Relaxed point defects in TaCN2Ti2 (I4/mmm)

Each is one defect in a periodic cell, named by the atoms that it adds and removes. Nearby atoms may have rearranged, and its site needn't be the most stable one. Unless it was free, the lattice is the bulk crystal's, which may come from another functional.

One interstitial H atom (C9HN18Ta9Ti18), relaxed in r2SCAN with the lattice free:
55
Lattice="-4.6158 -4.615 6.4655 -4.6158 4.5958 6.4519 -4.6158 -4.5958 -6.4519" pbc="T T T"
Ti -6.153 -6.121 -4.271
N -4.615 -4.584 -4.25
H -6.153 -3.92 -2.664
N -6.153 -6.117 -2.166
N -6.153 -3.015 -2.151
Ta -9.227 -6.14 0.028
C -7.69 -4.603 0.009
C -4.616 -4.603 0.009
Ta -9.234 -3.072 0.019
C -7.691 -1.541 -0.003
C -4.614 -1.541 -0.003
C -1.537 -1.529 0.014
Ta -9.217 -0.011 0.012
Ta -6.153 0.002 0.008
Ta -3.089 -0.011 0.012
Ta -6.153 -3.06 0.058
Ti -7.691 -1.541 2.143
Ti -4.614 -1.541 2.143
N -9.227 -6.137 2.199
Ti -10.768 -4.597 2.166
Ti -7.706 -4.624 2.164
N -9.233 -3.069 2.198
N -6.153 -3.088 2.193
N -3.072 -3.069 2.198
N -6.153 -0.006 2.188
N -3.074 0.012 2.201
Ti -7.691 1.525 2.155
Ti -4.614 1.525 2.155
Ti -9.191 -6.105 4.315
N -10.768 -4.621 4.283
N -7.68 -4.612 4.285
N -4.625 -4.612 4.285
Ti -12.285 -3.097 4.307
Ti -9.252 -3.097 4.307
Ti -6.153 -3.056 4.301
N -7.665 -1.572 4.277
N -4.64 -1.572 4.277
Ti -9.046 -0.1 4.33
Ti -3.259 -0.1 4.33
Ti -6.153 0.011 4.304
N -7.685 1.53 4.277
N -4.621 1.53 4.277
Ti -6.153 3.032 4.3
C -6.153 -3.089 6.439
C -12.307 -3.08 6.465
C -9.229 -3.08 6.465
Ta -10.768 -1.546 6.453
Ta -7.694 -1.544 6.48
C -6.153 -0.011 6.465
Ta -7.687 1.524 6.471
Ti -6.153 -2.998 8.506
N -10.768 -1.549 8.648
Ti -9.215 -0.028 8.616
N -7.694 -1.541 8.65
Ti -7.73 -1.509 10.767
